Relaxed structures: Ba4Zn4N

One point defect at a time was put into Ba4Zn4N: N vacancy; Zn interstitial. The perfect cell has 36 atoms. Its lattice was held, and the atoms relaxed.

Ba4Zn4N (I4/mmm), relaxed in r2SCAN+D4+SOC:
{"group": "I4/mmm", "cell": {"a": 7.876, "c": 8.642}, "sites": [["Ba", "8h", 0.2488, 0.2488, 0], ["N", "2a", 0, 0, 0], ["Zn", "4d", 0, 0.5, 0.25], ["Zn", "4e", 0, 0, 0.2261]]}

A neutral N vacancy in Ba4Zn4N (I4/mmm), 36-atom cell, relaxed in r2SCAN:
{"group": "I4/mmm", "cell": {"a": 11.194, "c": 17.346}, "sites": [["Ba", "8i", 0, 0.2567, 0], ["Ba", "8j", 0, 0.2473, 0.5], ["Ba", "16n", 0, 0.2535, 0.2504], ["N", "2b", 0, 0, 0.5], ["N", "4d", 0, 0.5, 0.25], ["Zn", "4e", 0, 0, 0.1071], ["Zn", "4e", 0, 0, 0.3866], ["Zn", "8g", 0, 0.5, 0.1365], ["Zn", "16m", 0.2466, 0.2466, 0.1237]]}

A neutral N vacancy in Ba4Zn4N (I4/mmm), 36-atom cell, relaxed in PBEsol:
{"group": "I4/mmm", "cell": {"a": 10.94, "c": 17.095}, "sites": [["Ba", "8i", 0, 0.2565, 0], ["Ba", "8j", 0, 0.248, 0.5], ["Ba", "16n", 0, 0.2525, 0.2502], ["N", "2b", 0, 0, 0.5], ["N", "4d", 0, 0.5, 0.25], ["Zn", "4e", 0, 0, 0.1088], ["Zn", "4e", 0, 0, 0.3846], ["Zn", "8g", 0, 0.5, 0.1346], ["Zn", "16m", 0.2472, 0.2472, 0.1238]]}

A neutral N vacancy in Ba4Zn4N (I4/mmm), 36-atom cell, relaxed in r2SCAN+D4+SOC:
{"group": "I4/mmm", "cell": {"a": 11.138, "c": 17.284}, "sites": [["Ba", "8i", 0, 0.2567, 0], ["Ba", "8j", 0, 0.2477, 0.5], ["Ba", "16n", 0, 0.2529, 0.2504], ["N", "2b", 0, 0, 0.5], ["N", "4d", 0, 0.5, 0.25], ["Zn", "4e", 0, 0, 0.1074], ["Zn", "4e", 0, 0, 0.3863], ["Zn", "8g", 0, 0.5, 0.1363], ["Zn", "16m", 0.2466, 0.2466, 0.1238]]}

A neutral Zn interstitial in Ba4Zn4N (I4/mmm), 36-atom cell, relaxed in r2SCAN:
37
Lattice="-7.9153 -7.9153 0 -7.9153 7.9153 0 -7.9153 0 -8.6732" pbc="T T T"
N -15.842 -7.716 -8.641
Ba -13.893 -1.881 -8.6
Ba -21.775 -1.802 -8.582
N -15.945 -0.041 -8.611
Ba -17.951 1.966 -8.606
Ba -9.957 1.995 -8.634
Ba -9.815 -1.83 -8.453
Ba -13.997 1.935 -8.543
Zn -16.162 -0.001 -6.669
Zn -7.614 0.561 -6.722
Zn -12.938 -6.85 -6.446
Zn -15.399 -4.388 -6.446
Zn -19.182 -0.606 -6.446
Zn -11.923 0.051 -6.446
Zn -15.825 3.953 -6.446
Zn -12.434 -4.259 -6.17
Zn -11.872 4.289 -6.224
Ba -10.043 -2.057 -4.439
Ba -13.808 2.124 -4.35
Ba -10.07 -5.928 -4.311
N -12.072 -3.946 -4.252
Ba -13.868 -1.915 -4.259
Ba -5.923 -1.837 -4.287
Ba -9.992 2.02 -4.293
N -11.832 4.072 -4.281
Ba -9.702 5.834 -4.153
Ba -6.113 2.07 -3.755
Zn -8.015 -3.858 -2.35
Zn -11.891 -3.822 -2.301
Zn -11.823 4.194 -2.328
Zn -11.774 -0.088 -2.187
Zn -3.87 -0.098 -2.032
Zn -15.965 0.019 -1.918
Zn -8.151 -0.049 -1.892
Zn -8.014 4.057 -1.869
Ba -13.943 2.156 -0.465
Ba -9.792 -2.17 -0.066

A neutral Zn interstitial in Ba4Zn4N (I4/mmm), 36-atom cell, relaxed in PBEsol:
37
Lattice="-7.7359 -7.7359 0 -7.7359 7.7359 0 -7.7359 0 -8.5477" pbc="T T T"
Ba -13.572 -1.85 -8.502
N -15.535 0.002 -8.514
Ba -13.662 1.935 -8.507
Ba -21.294 -1.79 -8.449
Ba -17.541 1.909 -8.443
Ba -17.234 -2.181 -8.223
Ba -9.69 -1.893 -8.147
Zn -7.586 0.446 -6.629
Zn -15.53 0.188 -6.544
Zn -12.942 -6.397 -6.353
Zn -14.947 -4.392 -6.353
Zn -18.994 -0.345 -6.353
Zn -11.745 0.141 -6.353
Zn -15.377 3.774 -6.353
Zn -11.792 3.926 -6.162
Zn -12.05 -4.018 -6.078
Ba -9.71 -1.913 -4.559
Ba -17.158 -2.105 -4.483
Ba -9.813 -5.782 -4.257
Ba -5.776 -1.798 -4.263
Ba -9.753 1.968 -4.204
Ba -13.539 2.059 -4.199
N -11.606 3.931 -4.192
N -11.738 -3.797 -4.133
Ba -13.533 -1.819 -4.148
Ba -5.824 2.136 -3.504
Zn -8.049 -3.53 -2.251
Zn -11.327 4.344 -2.289
Zn -11.297 -3.419 -2.236
Zn -3.444 -0.455 -2.107
Zn -11.149 -0.423 -2.051
Zn -15.921 -0.306 -1.923
Zn -8.212 -0.277 -1.869
Zn -8.073 4.181 -1.907
Ba -13.739 1.956 -0.654
N -7.807 -7.602 -0.025
Ba -2.048 1.929 -0.01

A neutral Zn interstitial in Ba4Zn4N (I4/mmm), 36-atom cell, relaxed in r2SCAN+D4+SOC:
37
Lattice="-7.876 -7.876 0 -7.876 7.876 0 -7.876 0 -8.6422" pbc="T T T"
N -15.768 -7.68 -8.611
Ba -13.82 -1.874 -8.57
Ba -21.667 -1.798 -8.551
N -15.865 -0.035 -8.583
Ba -17.865 1.962 -8.569
Ba -9.918 1.99 -8.604
Ba -13.918 1.929 -8.522
Ba -9.777 -1.832 -8.409
Zn -7.59 0.555 -6.692
Zn -16.06 0.017 -6.639
Zn -12.893 -6.796 -6.423
Zn -15.314 -4.376 -6.423
Zn -19.101 -0.589 -6.423
Zn -11.868 0.054 -6.423
Zn -15.737 3.924 -6.423
Zn -12.369 -4.224 -6.155
Zn -11.83 4.246 -6.208
Ba -9.981 -2.037 -4.438
Ba -10.015 -5.899 -4.296
Ba -5.899 -1.825 -4.277
Ba -9.94 2.006 -4.276
Ba -13.743 2.104 -4.325
N -11.779 4.051 -4.263
N -12.01 -3.922 -4.235
Ba -13.803 -1.895 -4.243
Ba -9.641 5.797 -4.166
Ba -6.075 2.06 -3.725
Zn -11.82 -3.778 -2.288
Zn -7.981 -3.829 -2.341
Zn -11.753 4.198 -2.313
Zn -11.69 -0.111 -2.169
Zn -3.827 -0.124 -2.036
Zn -8.135 -0.061 -1.891
Zn -15.912 0.006 -1.916
Zn -7.985 4.043 -1.863
Ba -13.873 2.137 -0.479
Ba -9.735 -2.172 -0.039
